Relaxed structures from a DFT study of XeF2 adsorbed on bare Ir(111)

They can include metastable forms and reference structures, such as a clean host or a free molecule. Learned potentials proposed many of the starting structures, and made any amorphous part.

A slab (F2Ir64Xe), relaxed in r2SCAN+rVV10 with the first 32 atoms held:
67
Lattice="10.8437 0 0 -5.4218 9.3909 0 0 0 28" pbc="T T F"
Ir 0 1.565 5
Ir 2.711 1.565 5
Ir 5.422 1.565 5
Ir 8.133 1.565 5
Ir -1.355 3.913 5
Ir 1.355 3.913 5
Ir 4.066 3.913 5
Ir 6.777 3.913 5
Ir -2.711 6.261 5
Ir 0 6.261 5
Ir 2.711 6.261 5
Ir 5.422 6.261 5
Ir -4.066 8.608 5
Ir -1.355 8.608 5
Ir 1.355 8.608 5
Ir 4.066 8.608 5
Ir 1.355 0.783 7.213
Ir 4.066 0.783 7.213
Ir 6.777 0.783 7.213
Ir 9.488 0.783 7.213
Ir 0 3.13 7.213
Ir 2.711 3.13 7.213
Ir 5.422 3.13 7.213
Ir 8.133 3.13 7.213
Ir -1.355 5.478 7.213
Ir 1.355 5.478 7.213
Ir 4.066 5.478 7.213
Ir 6.777 5.478 7.213
Ir -2.711 7.826 7.213
Ir 0 7.826 7.213
Ir 2.711 7.826 7.213
Ir 5.422 7.826 7.213
Ir 5.434 0.01 9.442
Ir 1.362 2.345 9.387
Ir 4.084 2.334 9.421
Ir 6.766 2.333 9.421
Ir 9.486 2.34 9.389
Ir -2.707 4.689 9.384
Ir 0.007 4.698 9.386
Ir 2.714 4.695 9.389
Ir 5.427 4.69 9.389
Ir -4.061 7.041 9.387
Ir -1.345 7.046 9.384
Ir 4.069 7.043 9.387
Ir 1.359 7.052 9.401
Ir -2.7 9.388 9.393
Ir 2.705 9.384 9.407
Ir 5.421 9.387 9.39
Ir 0.003 1.567 11.563
Ir 2.683 1.559 11.558
Ir 5.42 1.577 11.619
Ir 8.168 1.573 11.557
Ir -1.351 3.912 11.561
Ir 1.356 3.91 11.56
Ir 4.06 3.937 11.555
Ir 6.791 3.934 11.555
Ir -0.011 6.245 11.556
Ir 2.724 6.244 11.556
Ir -2.707 6.256 11.561
Ir 5.429 6.259 11.561
Ir -4.063 8.604 11.561
Ir -1.383 8.588 11.558
Ir 1.374 8.584 11.625
Ir 4.092 8.604 11.56
F 5.354 1.671 13.559
Xe 1.458 8.425 14.374
F 1.509 8.338 16.52

A slab (F2Ir64Xe), relaxed in r2SCAN+rVV10 with the first 32 atoms held:
67
Lattice="10.8437 0 0 -5.4218 9.3909 0 0 0 28" pbc="T T F"
Ir 0 1.565 5
Ir 2.711 1.565 5
Ir 5.422 1.565 5
Ir 8.133 1.565 5
Ir -1.355 3.913 5
Ir 1.355 3.913 5
Ir 4.066 3.913 5
Ir 6.777 3.913 5
Ir -2.711 6.261 5
Ir 0 6.261 5
Ir 2.711 6.261 5
Ir 5.422 6.261 5
Ir -4.066 8.608 5
Ir -1.355 8.608 5
Ir 1.355 8.608 5
Ir 4.066 8.608 5
Ir 1.355 0.783 7.213
Ir 4.066 0.783 7.213
Ir 6.777 0.783 7.213
Ir 9.488 0.783 7.213
Ir 0 3.13 7.213
Ir 2.711 3.13 7.213
Ir 5.422 3.13 7.213
Ir 8.133 3.13 7.213
Ir -1.355 5.478 7.213
Ir 1.355 5.478 7.213
Ir 4.066 5.478 7.213
Ir 6.777 5.478 7.213
Ir -2.711 7.826 7.213
Ir 0 7.826 7.213
Ir 2.711 7.826 7.213
Ir 5.422 7.826 7.213
Ir 0.003 -0.001 9.386
Ir 4.071 2.344 9.388
Ir 6.784 2.346 9.389
Ir -1.348 2.364 9.418
Ir 1.356 2.352 9.394
Ir -2.688 4.686 9.422
Ir -0.009 4.695 9.44
Ir 2.709 4.695 9.386
Ir 5.429 4.693 9.387
Ir -4.054 7.036 9.392
Ir -1.343 7.035 9.408
Ir 1.353 7.032 9.399
Ir 4.067 7.038 9.387
Ir -2.704 9.385 9.391
Ir 0.004 9.384 9.387
Ir 2.715 9.384 9.385
Ir 0.02 1.539 11.557
Ir 8.122 1.544 11.553
Ir 2.716 1.563 11.563
Ir 5.427 1.563 11.56
Ir -1.358 3.896 11.618
Ir 1.394 3.896 11.559
Ir 4.071 3.911 11.561
Ir 6.753 3.905 11.558
Ir -2.734 6.282 11.559
Ir 0.014 6.28 11.622
Ir 2.735 6.257 11.558
Ir 5.424 6.261 11.56
Ir -4.068 8.606 11.562
Ir -1.359 8.626 11.56
Ir 1.367 8.62 11.556
Ir 4.068 8.608 11.561
F -1.425 3.815 13.559
Xe 0.089 6.45 14.371
F 0.139 6.551 16.516

A slab (F2Ir64Xe), relaxed in r2SCAN+rVV10 with the first 32 atoms held:
67
Lattice="10.8437 0 0 -5.4218 9.3909 0 0 0 28" pbc="T T F"
Ir 0 1.565 5
Ir 2.711 1.565 5
Ir 5.422 1.565 5
Ir 8.133 1.565 5
Ir -1.355 3.913 5
Ir 1.355 3.913 5
Ir 4.066 3.913 5
Ir 6.777 3.913 5
Ir -2.711 6.261 5
Ir 0 6.261 5
Ir 2.711 6.261 5
Ir 5.422 6.261 5
Ir -4.066 8.608 5
Ir -1.355 8.608 5
Ir 1.355 8.608 5
Ir 4.066 8.608 5
Ir 1.355 0.783 7.213
Ir 4.066 0.783 7.213
Ir 6.777 0.783 7.213
Ir 9.488 0.783 7.213
Ir 0 3.13 7.213
Ir 2.711 3.13 7.213
Ir 5.422 3.13 7.213
Ir 8.133 3.13 7.213
Ir -1.355 5.478 7.213
Ir 1.355 5.478 7.213
Ir 4.066 5.478 7.213
Ir 6.777 5.478 7.213
Ir -2.711 7.826 7.213
Ir 0 7.826 7.213
Ir 2.711 7.826 7.213
Ir 5.422 7.826 7.213
Ir -1.351 2.341 9.385
Ir 1.359 2.347 9.386
Ir 4.074 2.342 9.392
Ir 6.782 2.341 9.387
Ir -2.704 4.694 9.389
Ir 0.007 4.712 9.418
Ir 2.712 4.699 9.394
Ir 5.426 4.692 9.387
Ir -4.059 7.041 9.387
Ir -1.333 7.034 9.422
Ir 1.347 7.043 9.44
Ir 4.065 7.042 9.386
Ir -2.698 9.383 9.392
Ir 0.013 9.382 9.408
Ir 2.708 9.379 9.399
Ir 5.422 9.386 9.387
Ir 0.002 1.565 11.561
Ir 2.709 1.563 11.562
Ir 5.418 1.583 11.56
Ir 8.145 1.577 11.556
Ir -1.366 3.892 11.554
Ir 1.376 3.887 11.557
Ir 4.072 3.911 11.563
Ir 6.783 3.91 11.56
Ir -0.003 6.244 11.618
Ir 2.75 6.243 11.559
Ir -2.735 6.252 11.558
Ir 5.426 6.258 11.561
Ir -4.064 8.608 11.56
Ir -1.378 8.629 11.559
Ir 1.369 8.628 11.623
Ir 4.09 8.604 11.558
F -0.069 6.163 13.559
Xe 1.449 8.794 14.372
F 1.507 8.895 16.518

A slab (F2Ir64Xe), relaxed in r2SCAN+rVV10 with the first 32 atoms held:
67
Lattice="10.8437 0 0 -5.4218 9.3909 0 0 0 28" pbc="T T F"
Ir 0 1.565 5
Ir 2.711 1.565 5
Ir 5.422 1.565 5
Ir 8.133 1.565 5
Ir -1.355 3.913 5
Ir 1.355 3.913 5
Ir 4.066 3.913 5
Ir 6.777 3.913 5
Ir -2.711 6.261 5
Ir 0 6.261 5
Ir 2.711 6.261 5
Ir 5.422 6.261 5
Ir -4.066 8.608 5
Ir -1.355 8.608 5
Ir 1.355 8.608 5
Ir 4.066 8.608 5
Ir 1.355 0.783 7.213
Ir 4.066 0.783 7.213
Ir 6.777 0.783 7.213
Ir 9.488 0.783 7.213
Ir 0 3.13 7.213
Ir 2.711 3.13 7.213
Ir 5.422 3.13 7.213
Ir 8.133 3.13 7.213
Ir -1.355 5.478 7.213
Ir 1.355 5.478 7.213
Ir 4.066 5.478 7.213
Ir 6.777 5.478 7.213
Ir -2.711 7.826 7.213
Ir 0 7.826 7.213
Ir 2.711 7.826 7.213
Ir 5.422 7.826 7.213
Ir 1.359 2.348 9.389
Ir 4.072 2.343 9.39
Ir 6.781 2.342 9.384
Ir -1.349 2.351 9.386
Ir -2.7 4.698 9.384
Ir 0.003 4.704 9.401
Ir 2.713 4.696 9.387
Ir 5.427 4.693 9.387
Ir -4.055 7.04 9.392
Ir 1.35 7.036 9.407
Ir 4.066 7.039 9.39
Ir -1.343 7.053 9.442
Ir -5.415 9.388 9.387
Ir -2.694 9.377 9.421
Ir -0.011 9.376 9.42
Ir 2.708 9.383 9.389
Ir 0.001 1.563 11.56
Ir 2.705 1.589 11.555
Ir 5.435 1.586 11.555
Ir 8.137 1.564 11.561
Ir -1.366 3.897 11.556
Ir 1.368 3.896 11.556
Ir 4.073 3.911 11.561
Ir 6.781 3.908 11.561
Ir -2.738 6.24 11.558
Ir 0.019 6.236 11.625
Ir 2.736 6.256 11.56
Ir 5.425 6.256 11.561
Ir -4.094 8.602 11.557
Ir -1.357 8.62 11.619
Ir 1.391 8.616 11.557
Ir 4.069 8.61 11.563
F -1.422 8.714 13.559
Xe 0.095 6.069 14.374
F 0.136 5.974 16.52

A slab (F2Ir64Xe), relaxed in rev-vdW-DF2 with the first 32 atoms held:
67
Lattice="10.9141 0 0 -5.4571 9.4519 0 0 0 28.182" pbc="T T F"
Ir 0 1.575 5.033
Ir 2.729 1.575 5.033
Ir 5.457 1.575 5.033
Ir 8.186 1.575 5.033
Ir -1.364 3.938 5.033
Ir 1.364 3.938 5.033
Ir 4.092 3.938 5.033
Ir 6.821 3.938 5.033
Ir -2.729 6.302 5.033
Ir 0 6.302 5.033
Ir 2.729 6.302 5.033
Ir 5.457 6.302 5.033
Ir -4.092 8.664 5.033
Ir -1.364 8.664 5.033
Ir 1.364 8.664 5.033
Ir 4.092 8.664 5.033
Ir 1.364 0.788 7.26
Ir 4.092 0.788 7.26
Ir 6.821 0.788 7.26
Ir 9.55 0.788 7.26
Ir 0 3.15 7.26
Ir 2.729 3.15 7.26
Ir 5.457 3.15 7.26
Ir 8.186 3.15 7.26
Ir -1.364 5.514 7.26
Ir 1.364 5.514 7.26
Ir 4.092 5.514 7.26
Ir 6.821 5.514 7.26
Ir -2.729 7.877 7.26
Ir 0 7.877 7.26
Ir 2.729 7.877 7.26
Ir 5.457 7.877 7.26
Ir 0 0.003 9.443
Ir 5.464 0.002 9.441
Ir 1.364 2.362 9.448
Ir 4.097 2.361 9.447
Ir 2.733 4.726 9.441
Ir -4.087 7.083 9.446
Ir -1.362 7.083 9.444
Ir 1.367 7.085 9.437
Ir 4.098 7.086 9.44
Ir -2.725 9.451 9.445
Ir 8.19 0.008 9.452
Ir -1.366 2.379 9.496
Ir 6.828 2.378 9.492
Ir -0.015 4.717 9.475
Ir 5.478 4.717 9.478
Ir 8.187 4.707 9.516
Ir 0.032 1.548 11.631
Ir 2.732 1.571 11.636
Ir 5.434 1.551 11.629
Ir 1.395 3.936 11.628
Ir 4.066 3.935 11.628
Ir 0.01 6.327 11.625
Ir 2.727 6.304 11.631
Ir 5.447 6.33 11.626
Ir -2.728 6.35 11.63
Ir -4.09 8.666 11.636
Ir -1.36 8.665 11.636
Ir 1.358 8.653 11.628
Ir 4.099 8.652 11.63
Ir 8.19 1.535 11.664
Ir -1.329 3.944 11.694
Ir 6.795 3.944 11.696
F -1.267 4.007 13.648
F 6.711 4.004 13.648
Xe 8.185 1.321 14.769

A slab (F2Ir64Xe), relaxed in vdW-DF2 with the first 32 atoms held:
67
Lattice="11.2731 0 0 -5.6365 9.7628 0 0 0 29.1088" pbc="T T F"
Ir 0 1.627 5.198
Ir 2.818 1.627 5.198
Ir 5.637 1.627 5.198
Ir 8.455 1.627 5.198
Ir -1.409 4.068 5.198
Ir 1.409 4.068 5.198
Ir 4.227 4.068 5.198
Ir 7.045 4.068 5.198
Ir -2.818 6.509 5.198
Ir 0 6.509 5.198
Ir 2.818 6.509 5.198
Ir 5.637 6.509 5.198
Ir -4.227 8.949 5.198
Ir -1.409 8.949 5.198
Ir 1.409 8.949 5.198
Ir 4.227 8.949 5.198
Ir 1.409 0.814 7.499
Ir 4.227 0.814 7.499
Ir 7.045 0.814 7.499
Ir 9.864 0.814 7.499
Ir 0 3.254 7.499
Ir 2.818 3.254 7.499
Ir 5.637 3.254 7.499
Ir 8.455 3.254 7.499
Ir -1.409 5.695 7.499
Ir 1.409 5.695 7.499
Ir 4.227 5.695 7.499
Ir 7.045 5.695 7.499
Ir -2.818 8.136 7.499
Ir 0 8.136 7.499
Ir 2.818 8.136 7.499
Ir 5.637 8.136 7.499
Ir -0.003 0.006 9.747
Ir 5.641 0.005 9.745
Ir 8.456 0.013 9.75
Ir 2.818 4.883 9.745
Ir -1.412 7.315 9.748
Ir 1.407 7.317 9.741
Ir 4.23 7.319 9.744
Ir 2.82 0.001 9.751
Ir 1.406 2.441 9.755
Ir 4.229 2.441 9.752
Ir -1.412 2.466 9.804
Ir 7.049 2.465 9.8
Ir -0.025 4.871 9.789
Ir 5.659 4.873 9.79
Ir 8.452 4.858 9.839
Ir -4.224 7.316 9.751
Ir 0.031 1.59 12.012
Ir 2.822 1.623 12.019
Ir 5.613 1.594 12.009
Ir 8.458 1.568 12.025
Ir 1.448 4.067 12.009
Ir 4.188 4.066 12.008
Ir 0.012 6.545 12.005
Ir 2.815 6.513 12.012
Ir 5.618 6.55 12.007
Ir -2.82 6.574 12.011
Ir 1.405 8.941 12.012
Ir 4.226 8.942 12.013
Ir -4.227 8.953 12.018
Ir -1.404 8.951 12.019
Ir -1.367 4.069 12.085
Ir 7.009 4.068 12.085
F -1.311 4.106 14.078
F 6.924 4.102 14.077
Xe 8.449 1.376 15.644
